Relaxed structures: amorphous SiO2/HfO2 with an oxide layer of 50% Mg and 50% Ta

Each slab has the added oxide between SiO2 below and HfO2 above. Learned potentials melted, quenched and relaxed it. DFT then relaxed only its middle, for up to 12 steps.

A slab (Hf24Mg4O110Si24Ta4), relaxed in r2SCAN:
166
Lattice="10.5 0 0 0 10.5 0 0 0 29" pbc="T T F"
O 3.003 5.303 5.283
O 2.218 7.992 5.316
O 0.328 6.162 5.516
O 0.389 10.054 5.553
O 3.007 0.001 5.846
O 3.948 2.685 5.837
Si 1.937 6.441 5.821
O 8.006 0.011 5.974
O 9.13 8.247 6.042
Si 4.059 4.326 6.129
O 5.602 4.932 6.063
Si 1.809 9.397 6.078
O 8.254 5.712 6.28
Si 9.46 9.825 6.337
Si 9.542 6.713 6.394
Si 3.913 1.186 6.555
O 5.473 0.71 6.711
Si 6.841 5.403 7.06
Si 6.946 0.243 7.217
O 2.064 6.485 7.446
O 3.537 4.511 7.609
O 1.465 8.93 7.641
O 9.767 10.467 7.827
O 6.519 6.773 7.883
O 10.076 6.903 7.92
O 3.166 1.264 8.001
O 7.048 4.171 8.116
O 6.835 9.361 8.087
O 7.665 1.368 8.168
Si 1.074 7.456 8.281
Si 9.141 1.09 8.843
Si 6.793 7.977 8.942
O 10.055 2.446 9.079
Si 3.349 4.224 9.174
O 2.064 3.215 9.366
Si 3.073 0.587 9.528
O 4.798 3.688 9.613
Si 6.393 4.06 9.618
O 4.231 9.998 9.722
O 5.463 7.831 9.815
Si 0.54 3.425 9.9
O 0.41 5.056 9.883
O 1.41 7.59 9.89
O 1.61 10.344 9.865
O 8.062 8.186 9.957
O 2.964 5.503 10.112
O 8.922 0.359 10.265
O 7.038 2.822 10.442
O 6.638 5.41 10.458
Si 1.524 5.973 10.687
Si 5.215 9.133 10.71
O 3.293 1.532 10.842
Si 1.098 9.137 10.824
Si 8.284 9.508 10.983
O 6.589 9.917 11.009
O 10.091 8.843 11.194
O 0.339 3.032 11.482
O 8.78 6.088 11.877
Si 6.814 2.705 12.043
Si 7.262 5.713 11.972
O 4.458 8.537 12.001
O 1.28 6.303 12.172
O 1.948 9.139 12.183
Si 3.831 1.597 12.37
O 5.285 2.259 12.395
O 7.932 1.721 12.605
Mg 10.076 7.186 12.602
O 7.138 4.147 12.686
O 8.375 9.655 12.692
O 6.365 6.477 13.043
Si 3.373 9.158 12.982
O 3.83 0.199 13.173
Ta 0.746 2.389 13.184
O 2.623 2.383 13.171
Si 8.513 0.534 13.514
O 10.166 0.891 13.647
Mg 6.488 5.104 14.403
O 3.246 8.416 14.4
O 10.266 7.534 14.47
O 0.401 3.406 14.598
O 7.803 0.742 14.968
O 5.875 3.308 14.954
O 7.804 5.714 15.76
O 4.931 6.835 15.915
Ta 6.647 2.062 15.977
Ta 3.268 7.604 16.125
Mg 10.209 2.508 16.206
Ta 10.443 7.867 16.195
O 5.226 0.823 16.251
O 8.391 3.009 16.295
O 1.683 6.498 16.28
Mg 6.931 7.445 16.262
O 1.37 9.145 16.274
O 8.677 8.681 16.35
Hf 8.378 4.758 17.367
O 3.599 8.931 17.506
O 6.366 3.549 17.605
O 10.468 3.897 17.583
O 10.36 1.113 17.668
O 9.999 6.459 17.664
O 6.596 8.947 17.717
O 7.024 1.04 17.917
O 3.236 3.892 17.852
O 3.176 0.967 18.024
O 6.735 6.163 18.023
O 3.398 6.399 18.001
Hf 8.448 9.995 18
Hf 5.064 10.41 18.041
Hf 1.552 5.086 18.103
Hf 1.518 10.25 18.128
O 10.284 9.07 18.172
Hf 4.983 4.97 18.295
O 8.48 3.58 19.262
Hf 3.203 2.446 19.419
Hf 6.829 2.418 19.445
Hf 10.228 2.422 19.37
Hf 10.109 7.535 19.495
Hf 6.726 7.608 19.458
Hf 3.404 7.764 19.503
O 1.769 8.871 19.544
O 1.466 3.583 19.602
O 8.354 8.832 19.607
O 5.001 3.588 19.738
O 5.031 8.866 19.677
O 5.08 1.065 19.774
O 1.365 6.278 19.759
O 1.399 1.054 19.862
O 8.596 1.062 19.877
O 5.015 6.27 19.931
O 8.521 6.355 19.942
O 3.254 7.434 21.542
O 6.758 7.438 21.541
O 10.261 7.435 21.54
O 3.254 2.187 21.559
O 6.751 2.187 21.555
O 10.252 2.189 21.556
O 3.258 4.905 21.742
O 6.756 4.908 21.734
O 10.256 4.907 21.74
O 3.256 10.159 21.746
O 10.257 10.161 21.744
O 6.754 10.161 21.75
Hf 1.506 0.775 22.038
Hf 5.005 0.776 22.042
Hf 8.507 0.776 22.039
Hf 1.508 6.022 22.022
Hf 5.006 6.024 22.021
Hf 8.507 6.025 22.02
Hf 3.256 3.44 23.14
Hf 6.755 3.443 23.136
Hf 10.254 3.441 23.138
Hf 3.255 8.683 23.13
Hf 6.756 8.685 23.132
Hf 10.258 8.684 23.128
O 1.501 2.142 23.513
O 5.007 2.145 23.516
O 8.504 2.147 23.511
O 1.506 7.386 23.498
O 5.009 7.391 23.493
O 8.509 7.392 23.493
O 1.506 4.585 23.556
O 5.007 4.589 23.556
O 8.503 4.591 23.554
O 1.506 9.828 23.56
O 5.002 9.832 23.565
O 8.509 9.833 23.56

A slab (Hf24Mg4O110Si24Ta4), relaxed in r2SCAN:
166
Lattice="10.5 0 0 0 10.5 0 0 0 29" pbc="T T F"
O 2.867 2.865 5.435
O 5.545 3.432 5.401
O 0.218 3.483 5.396
O 0.972 0.906 5.533
O 7.656 1.917 5.47
O 0.403 8.743 5.59
O 8.999 10.304 5.59
O 10.279 6.094 5.707
O 8.203 4.44 5.806
Si 1.363 2.436 5.923
Si 7.058 3.302 6.018
O 2.228 7.192 6.119
Si 0.024 10.211 6.111
Si 9.795 4.607 6.157
Si 7.805 0.562 6.335
Si 4.264 2.882 6.281
Si 0.621 7.326 6.33
O 6.435 10.212 6.33
O 4.045 9.175 6.58
O 4.459 1.349 6.809
Si 3.308 7.849 7.128
Si 5.028 10.358 7.113
O 4.31 6.599 7.418
O 1.403 2.57 7.545
O 4.238 3.925 7.538
O 6.815 3.069 7.589
O 0.079 10.281 7.749
O 10.083 4.404 7.768
O 8.265 0.832 7.88
O 2.075 5.135 7.95
O 0.199 7.421 7.914
Si 3.682 5.298 8.172
Si 1.043 3.939 8.345
O 2.537 8.238 8.517
O 5.268 10.115 8.692
Si 9.358 0.05 8.801
Si 6.739 3.151 9.199
Si 1.101 7.81 9.183
O 8.741 9.14 9.171
O 6.74 4.757 9.514
O 4.089 5.441 9.741
O 5.488 2.298 9.806
O 8.088 2.748 9.955
O 0.751 3.885 9.951
O 9.772 0.911 10.107
O 0.839 6.482 10.082
O 7.736 7.136 10.114
O 0.817 9.028 10.179
Si 5.326 9.429 10.155
O 4.703 7.94 10.359
Si 7.492 5.655 10.611
Si 8.185 8.605 10.571
Si 0.163 5.184 10.793
O 6.783 9.363 10.824
O 3 2.136 10.875
O 9.029 5.186 10.941
Si 4.583 6.422 10.931
Si 4.494 1.71 10.992
Si 8.866 1.89 11.08
O 4.509 10.463 11.136
O 6.076 5.935 11.627
O 9.291 8.716 11.748
O 7.734 1.008 11.825
Si 0.421 9.147 11.776
Mg 1.322 1.884 11.897
O 3.408 6.368 12.043
O 9.752 2.726 12.13
O 0.916 5.28 12.224
O 0.834 0.048 12.332
O 5.282 1.987 12.409
O 1.26 7.942 12.546
Si 1.905 6.486 12.739
Si 6.673 1.32 13.012
Mg 4.536 9.694 13.12
O 2.125 2.661 13.516
O 5.684 8.002 13.537
O 7.995 5.225 13.591
O 6.27 10.461 13.768
O 7.338 2.457 13.899
Mg 3.363 4.218 14.015
Ta 6.441 6.244 13.986
Ta 8.94 3.434 14.247
O 5.11 5.091 14.229
O 2.207 6.086 14.273
O 9.989 1.868 14.747
O 0.184 4.218 14.767
O 4.238 9.723 15.069
Ta 1.327 2.235 15.19
Ta 6.098 9.097 15.386
O 2.024 0.563 15.617
O 6.794 7.236 15.632
O 2.836 3.562 15.7
Hf 0.819 5.738 15.793
O 9.887 6.999 15.78
O 8.264 3.777 15.919
O 7.543 10.019 16.096
Hf 3.276 10.275 16.941
O 1.188 2.603 17.168
O 5.192 9.109 17.179
O 2.023 5.494 17.419
O 4.149 1.692 17.544
O 10.047 5.178 17.515
O 2.482 8.552 17.51
O 4.506 5.154 17.588
Hf 8.929 7.037 17.579
O 10.076 8.867 17.587
Hf 3.117 3.584 17.679
O 9.291 1.726 17.75
Hf 8.627 10.308 17.848
Hf 8.587 3.684 17.874
Mg 3.356 6.863 18.076
O 7.552 5.587 18.167
O 7.652 8.411 18.383
O 1.812 0.246 18.601
O 6.813 3.207 18.644
O 6.958 0.301 18.881
Hf 0.549 1.827 18.977
Hf 5.81 5.101 19.021
Hf 0.987 8.854 19.016
Hf 5.494 1.696 19.079
Hf 5.884 8.92 19.095
Hf 0.818 5.357 19.17
O 1.863 3.551 19.318
O 9.855 6.959 19.439
O 4.939 7.069 19.407
O 1.927 7.036 19.491
O 9.907 0.005 19.57
O 4.506 3.493 19.564
O 9.784 3.586 19.561
O 4.517 10.415 19.567
O 0.512 1.773 21.196
O 5.761 1.772 21.194
O 0.514 5.274 21.197
O 5.764 5.274 21.196
O 0.513 8.773 21.195
O 5.764 8.773 21.197
O 3.235 1.771 21.39
O 8.485 1.77 21.39
O 3.234 5.269 21.391
O 8.486 5.27 21.391
O 3.235 8.768 21.391
O 8.485 8.77 21.391
Hf 4.348 0.02 21.678
Hf 9.599 0.02 21.678
Hf 4.349 3.519 21.679
Hf 9.6 3.519 21.679
Hf 4.35 7.02 21.68
Hf 9.599 7.021 21.68
Hf 1.763 1.769 22.779
Hf 7.012 1.768 22.779
Hf 1.763 5.268 22.782
Hf 7.014 5.268 22.781
Hf 1.763 8.767 22.781
Hf 7.013 8.768 22.78
O 0.467 0.022 23.153
O 2.908 0.018 23.202
O 5.716 0.024 23.152
O 8.158 0.018 23.202
O 0.467 3.522 23.154
O 2.909 3.518 23.205
O 5.718 3.522 23.151
O 8.159 3.518 23.204
O 0.467 7.024 23.155
O 2.908 7.016 23.204
O 5.716 7.023 23.155
O 8.158 7.018 23.203

A slab (Hf24Mg4O110Si24Ta4), relaxed in r2SCAN:
166
Lattice="10.5 0 0 0 10.5 0 0 0 29" pbc="T T F"
O 1.528 5.65 5.322
O 10.086 7.745 5.421
O 2.357 2.89 5.523
O 7.409 8.107 5.509
O 4.692 8.739 5.462
O 2.846 0.21 5.57
O 0.362 1.265 5.597
O 3.949 4.829 5.947
O 2.122 8.178 5.941
Si 0.961 7.053 6.003
O 8.904 10.155 5.991
Si 1.901 1.433 6.085
Si 2.369 4.428 6.076
Si 8.849 8.543 6.142
O 8.444 2.309 6.222
O 6.804 4.389 6.235
Si 3.306 9.261 6.169
Si 5.981 8.136 6.273
Si 9.491 1.085 6.442
Si 5.364 5.053 6.716
O 5.612 6.641 6.756
Si 8.04 3.655 7.046
O 9.398 4.539 7.298
O 1.598 4.3 7.532
O 0.579 6.617 7.52
O 6.166 9.104 7.58
O 1.927 1.31 7.718
O 8.875 8.168 7.716
O 3.611 9.394 7.768
O 9.86 1.13 8.03
Si 0.256 5.11 8.036
O 5.057 4.369 8.147
O 7.438 3.297 8.523
Si 4.966 9.235 8.659
Si 0.757 1.27 8.834
Si 6.11 3.818 9.3
Si 9.225 8.037 9.303
O 4.899 0.126 9.525
O 0.489 2.692 9.564
O 0.369 5.262 9.622
O 4.819 7.955 9.616
O 0.295 7.853 9.753
O 8.511 6.686 9.927
O 0.805 0.108 9.957
O 5.441 2.622 10.113
O 8.872 9.429 10.112
O 6.639 4.943 10.373
Si 0.993 6.543 10.415
O 2.608 6.464 10.436
Si 4.819 1.254 10.699
Si 8.109 5.406 10.927
Si 10.003 10.33 10.949
Si 10.177 2.86 10.966
O 9.049 4.037 10.997
O 9.529 1.38 11.312
O 3.356 1.767 11.294
Ta 3.911 7.726 11.308
O 2.856 9.095 11.624
O 5.77 0.623 11.849
O 0.971 3.203 11.954
O 0.55 6.376 11.967
O 5.518 8.391 12.157
O 10.389 9.437 12.237
O 8.158 6.1 12.399
Si 2.3 2.248 12.47
Mg 9.614 7.622 12.553
Mg 1.941 5.16 12.675
Si 5.848 9.83 12.838
O 3.429 6.633 12.963
Mg 1.681 9.677 13.126
O 1.808 1.044 13.338
O 2.88 3.538 13.366
O 7.325 9.719 13.52
O 4.63 10.104 13.888
O 7.28 3.868 13.953
O 9.454 7.215 14.442
Hf 8.114 5.654 14.48
Si 2.987 7.004 14.505
O 1.72 8.055 14.466
O 2.318 5.546 14.925
O 6.353 1.393 14.975
Si 7.242 2.768 15.113
O 8.68 1.907 15.236
O 3.905 2.22 15.306
Hf 7.839 10.465 15.298
Ta 2.697 3.625 15.41
O 4.222 7.499 15.395
O 9.872 9.906 15.5
Ta 4.474 0.436 15.622
O 9.344 4.694 15.663
O 6.868 6.668 15.665
O 1.131 2.829 15.791
Hf 0.106 8.095 15.832
O 2.922 10.028 15.947
O 6.089 9.605 16.05
O 6.644 3.476 16.434
Hf 10.248 1.42 16.667
Ta 5.701 7.791 16.657
O 3.451 4.18 17.14
O 9.828 6.878 17.34
O 8.415 0.334 17.356
O 1.308 8.342 17.444
O 4.416 0.74 17.573
Hf 9.783 4.755 17.565
O 4.967 6.233 17.639
O 1.113 0.566 17.741
O 10.016 2.801 18.032
Hf 6 4.522 17.952
O 4.464 8.616 18.029
Hf 2.681 9.747 18.04
O 1.24 5.222 18.094
O 7.888 5.093 18.179
O 7.08 8.147 18.168
Si 2.556 4.354 18.548
Hf 0.617 7.295 19.138
O 2.474 2.898 19.179
O 5.444 3.219 19.199
Hf 8.151 10.091 19.154
Hf 8.02 6.771 19.348
Hf 4.589 1.494 19.402
Hf 4.282 7.121 19.418
Mg 0.907 1.649 19.474
O 2.496 8.085 19.549
O 9.405 8.374 19.485
O 3.175 5.434 19.633
O 2.87 0.339 19.79
O 6.26 0.303 19.786
O 9.791 5.748 19.757
O 6.149 5.986 19.832
O 9.697 0.491 19.858
O 0.979 1.663 21.474
O 4.48 1.661 21.476
O 7.982 1.664 21.475
O 0.982 6.911 21.473
O 4.481 6.911 21.471
O 7.98 6.914 21.473
O 0.985 4.385 21.669
O 4.483 4.385 21.67
O 7.983 4.386 21.669
O 0.987 9.636 21.671
O 4.483 9.635 21.671
O 7.983 9.637 21.67
Hf 2.736 0.25 21.961
Hf 9.735 0.25 21.958
Hf 6.233 0.25 21.96
Hf 2.734 5.5 21.957
Hf 6.233 5.5 21.956
Hf 9.734 5.5 21.956
Hf 0.983 2.913 23.058
Hf 4.483 2.915 23.06
Hf 7.984 2.915 23.058
Hf 0.984 8.163 23.057
Hf 4.483 8.162 23.058
Hf 7.982 8.164 23.057
O 2.731 1.622 23.43
O 6.233 1.621 23.43
O 9.734 1.618 23.43
O 2.735 6.871 23.427
O 6.231 6.87 23.427
O 9.732 6.868 23.428
O 2.734 4.063 23.487
O 6.234 4.062 23.484
O 9.733 4.059 23.481
O 2.734 9.312 23.489
O 6.233 9.311 23.486
O 9.734 9.308 23.481

A slab (Hf24Mg4O110Si24Ta4), relaxed in r2SCAN:
166
Lattice="10.5 0 0 0 10.5 0 0 0 29" pbc="T T F"
O 2.196 9.582 5.251
O 3.457 1.497 5.391
O 4.907 9.695 5.41
O 2.229 6.995 5.536
O 3.56 4.339 5.634
O 10.252 8.343 5.767
Si 3.481 10.419 5.822
Si 1.383 8.343 5.97
O 7.583 8.795 6.021
Si 3.714 2.834 6.32
Si 2.72 5.62 6.3
O 10.402 2.577 6.531
Si 6.082 9.27 6.486
O 9.355 0.16 6.607
O 1.267 4.969 6.621
Si 9.071 9.065 6.678
O 5.261 2.635 6.841
O 6.335 0.138 7.302
Si 0.986 3.529 7.295
Si 9.438 1.567 7.387
O 2.467 2.821 7.417
O 5.471 8.047 7.35
O 7.912 2.169 7.54
O 3.667 6.087 7.547
O 3.37 10.364 7.462
O 1.453 8.596 7.576
Si 6.341 1.71 7.657
O 9.073 8.654 8.266
Si 4.519 7.212 8.359
Si 2.511 9.425 8.48
O 0.241 3.894 8.668
O 10.253 1.353 8.781
O 9.43 6.233 9.007
O 3.45 8.221 9.07
O 5.756 1.656 9.213
Si 8.739 7.608 9.414
O 7.176 7.352 9.484
Si 0.107 5.276 9.638
O 5.051 6.28 9.59
O 1.859 10.397 9.588
Si 0.59 0.822 10.049
O 1.316 6.345 10.076
O 5.049 9.783 10.465
Si 5.479 0.866 10.611
Si 6.268 6.634 10.597
O 0.949 2.162 10.894
O 9.105 8.059 10.891
O 10.221 10.392 11.013
O 10.283 4.61 11.071
O 6.975 5.458 11.445
O 6.856 1.04 11.47
O 8.895 2.564 11.452
Si 1.792 7.023 11.514
O 3.224 7.778 11.471
O 4.362 1.406 11.641
Si 4.557 8.689 11.61
Si 10.391 3.125 11.675
O 5.798 7.667 11.74
Si 9.947 9.038 11.842
O 0.812 8.196 12.103
Si 7.645 2.127 12.335
O 1.835 5.811 12.586
O 6.853 3.427 12.998
Si 7.082 5.073 13.039
O 4.439 9.441 13.029
O 9.094 9.453 13.117
O 2.493 1.878 13.285
O 0.225 3.144 13.264
Ta 4.025 0.792 13.479
O 8.121 1.48 13.727
O 8.522 5.394 13.717
O 6.021 5.744 14.043
Si 1.499 2.725 14.192
Si 1.932 5.628 14.195
O 5.364 1.465 14.438
O 2.274 4.083 14.613
Ta 8.359 10.364 14.709
O 3.134 6.49 14.763
O 6.924 9.318 14.776
O 0.488 5.897 14.89
O 2.933 10.301 14.887
Mg 6.675 7.431 14.981
Mg 6.792 2.723 15.128
Mg 3.566 8.326 15.336
O 10.095 9.852 15.389
O 1.107 1.809 15.465
Mg 4.663 5.412 15.532
Ta 9.279 5.465 15.56
O 8.361 7.058 15.941
Ta 1.267 10.342 15.95
O 8.509 3.77 15.966
O 5.146 7.394 16.138
O 5.283 3.59 16.182
O 8.002 1.095 16.254
O 1.773 8.524 16.276
O 9.879 5.712 17.471
O 0.689 0.446 17.651
Hf 8.649 2.362 17.705
O 3.369 1.149 17.758
Hf 4.913 2.604 17.876
O 6.866 6.111 17.921
O 3.445 6.358 17.868
O 10.481 3.18 17.969
O 3.175 3.675 17.955
O 7.003 8.729 17.961
O 3.596 8.888 18.006
Hf 8.596 7.344 18.14
O 10.385 8.398 18.125
O 6.923 3.16 18.157
Hf 5.243 7.471 18.184
Hf 1.87 7.672 18.16
Hf 1.731 2.241 18.394
O 8.741 0.724 18.983
O 5.481 0.833 19.039
Hf 10.322 4.798 19.378
O 1.465 6.075 19.398
Hf 10.456 9.998 19.415
Hf 7.015 10.076 19.433
Hf 3.607 10.303 19.388
Hf 6.898 4.814 19.454
Hf 3.346 5.035 19.452
O 5.145 6.076 19.722
O 8.688 6.074 19.706
O 1.752 0.859 19.827
O 5.038 3.572 19.776
O 1.768 8.839 19.833
O 8.702 3.537 19.863
O 8.701 8.825 19.923
O 5.249 8.885 19.908
O 1.638 3.598 19.95
O 3.435 9.978 21.536
O 6.937 9.979 21.538
O 10.438 9.979 21.537
O 3.438 4.73 21.556
O 6.94 4.731 21.555
O 10.438 4.731 21.555
O 3.443 2.205 21.745
O 6.942 2.207 21.747
O 10.44 2.208 21.746
O 3.44 7.453 21.739
O 6.939 7.452 21.738
O 10.439 7.453 21.738
Hf 1.692 3.322 22.041
Hf 5.191 3.322 22.042
Hf 8.69 3.323 22.041
Hf 1.689 8.57 22.021
Hf 5.19 8.57 22.021
Hf 8.69 8.569 22.021
Hf 3.441 0.731 23.124
Hf 6.941 0.733 23.126
Hf 10.44 0.733 23.124
Hf 3.439 5.99 23.135
Hf 6.939 5.989 23.136
Hf 10.439 5.989 23.134
O 1.687 4.697 23.51
O 5.189 4.698 23.51
O 8.688 4.697 23.51
O 1.691 9.944 23.489
O 5.188 9.944 23.488
O 8.692 9.942 23.489
O 1.691 1.883 23.561
O 5.192 1.882 23.563
O 8.691 1.882 23.563
O 1.688 7.139 23.555
O 5.189 7.14 23.556
O 8.689 7.139 23.556

A slab (Hf24Mg4O110Si24Ta4), relaxed in r2SCAN:
166
Lattice="10.5 0 0 0 10.5 0 0 0 29" pbc="T T F"
O 2.8 1.732 5.188
O 3.78 4.45 5.281
O 2.109 9.531 5.42
O 5.702 6.305 5.536
O 2.849 6.98 5.613
Si 4.111 5.93 5.932
Si 3.501 2.99 5.97
O 8.087 7.658 6.006
Si 2.239 0.499 6.119
O 0.204 7.961 6.319
Si 1.842 8.138 6.262
O 8.111 5.045 6.409
Si 7.133 6.383 6.408
O 0.777 1.049 6.545
O 4.866 2.257 6.46
O 9.102 10.183 6.524
O 8.94 2.442 6.833
Si 9.228 8.556 6.776
Si 9.775 1.052 7.133
O 2.535 3.349 7.235
O 3.264 0.193 7.4
Si 8.142 3.76 7.434
O 4.159 5.885 7.556
O 6.579 3.515 7.712
O 2.259 8.384 7.831
Si 5.511 2.351 7.935
O 6.653 6.576 7.95
O 4.837 8.443 7.964
Si 3.508 9.333 8.294
Si 5.133 6.892 8.399
O 8.918 8.432 8.366
O 6.283 1.079 8.58
O 9.939 0.973 8.753
Si 2.794 3.078 8.804
O 8.663 4.085 8.945
O 4.367 2.756 9.003
O 1.937 1.77 9.217
O 2.432 4.388 9.571
Si 8.277 8.6 9.821
O 3.418 9.531 9.881
Si 0.605 1.247 9.951
O 4.889 6.559 9.987
Si 6.8 0.928 10.108
O 7.452 9.971 10.083
O 7.342 7.358 10.267
Si 8.046 3.826 10.419
O 7.642 2.245 10.536
Mg 2.571 5.967 10.473
O 6.71 4.755 10.581
O 1.05 10.324 10.662
Si 6.301 6.282 10.855
O 9.481 8.67 10.877
Si 2.243 9.267 11.008
O 0.192 2.344 11.066
O 1.882 7.69 11.114
O 5.648 0.932 11.312
O 9.009 4.264 11.621
O 1.379 5.157 11.833
Ta 0.241 3.858 12.406
O 5.998 6.542 12.411
Si 9.177 9.059 12.408
O 2.906 9.585 12.456
O 8.895 0.136 12.694
O 4.66 3.367 12.662
Mg 1.008 6.837 12.853
O 7.872 8.25 12.859
Ta 5.423 1.685 12.995
O 10.401 8.443 13.235
O 5.433 8.983 13.168
Si 6.465 7.752 13.408
O 1.217 2.678 13.603
Si 3.968 9.498 13.651
O 4.236 0.621 13.924
O 10.32 5.06 13.881
O 3.57 5.77 13.912
O 7.012 1.403 13.956
Si 4.441 4.393 13.999
Si 8.511 0.728 14.178
O 0.73 0.096 14.365
O 5.992 4.502 14.446
O 9.484 1.952 14.62
Si 0.615 1.659 14.695
O 1.164 7.264 14.9
O 3.559 8.619 14.911
O 3.68 3.369 14.977
O 6.644 7.341 14.958
Ta 0.125 8.95 15.25
O 8.657 9.98 15.226
Hf 3.093 6.811 15.664
Hf 10.254 5.789 15.809
Hf 6.684 5.473 16.02
O 9.365 7.681 16.031
O 8.539 4.918 16.143
O 1.298 1.889 16.172
O 1.75 5.189 16.365
O 4.666 5.85 16.358
Mg 7.495 8.571 16.469
O 1.268 9.345 16.615
Hf 2.858 3.173 16.712
O 4.337 1.856 17.176
O 6.755 6.967 17.673
O 6.299 4.5 17.899
O 10.261 5.834 17.889
O 3.154 7.199 17.884
O 6.4 9.734 17.892
Hf 1.463 0.427 18.029
O 3.338 4.551 18.198
O 3.361 10.12 18.241
O 10.119 10.364 18.274
Hf 4.948 6.051 18.418
Ta 5.284 0.824 18.486
O 6.878 1.798 18.632
O 2.015 2.315 18.593
Mg 8.442 5.937 18.594
Hf 1.559 5.953 18.575
O 8.576 7.731 19.354
O 1.292 7.693 19.554
Hf 3.176 8.727 19.636
Hf 6.598 3.507 19.675
O 4.975 7.603 19.727
Hf 6.793 8.74 19.662
Hf 10.035 9.06 19.738
O 4.749 2.188 19.85
Hf 3.153 3.393 19.849
O 8.098 4.739 20.071
O 4.914 4.799 20.146
O 5.06 10.116 20.127
O 1.508 10.157 20.064
O 1.639 4.835 20.173
O 8.292 10.043 20.255
O 3.15 3.634 21.828
O 6.65 3.633 21.829
O 10.149 3.635 21.831
O 3.15 8.882 21.828
O 6.649 8.883 21.829
O 10.149 8.884 21.827
O 3.15 0.91 22.024
O 6.651 0.911 22.026
O 10.15 0.911 22.025
O 3.15 6.161 22.026
O 6.651 6.16 22.025
O 10.151 6.162 22.022
Hf 1.399 5.048 22.313
Hf 4.9 5.048 22.313
Hf 8.401 5.048 22.313
Hf 1.399 10.298 22.31
Hf 4.9 10.297 22.312
Hf 8.399 10.299 22.312
Hf 3.15 2.384 23.411
Hf 6.65 2.385 23.413
Hf 10.15 2.384 23.413
Hf 3.151 7.634 23.413
Hf 6.652 7.633 23.412
Hf 10.15 7.633 23.411
O 1.399 1.237 23.836
O 4.9 1.238 23.837
O 8.4 1.239 23.838
O 1.403 3.678 23.785
O 4.896 3.679 23.786
O 8.397 3.68 23.787
O 1.399 6.488 23.838
O 4.901 6.488 23.837
O 8.403 6.487 23.838
O 1.398 8.928 23.784
O 4.899 8.928 23.786
O 8.399 8.928 23.785
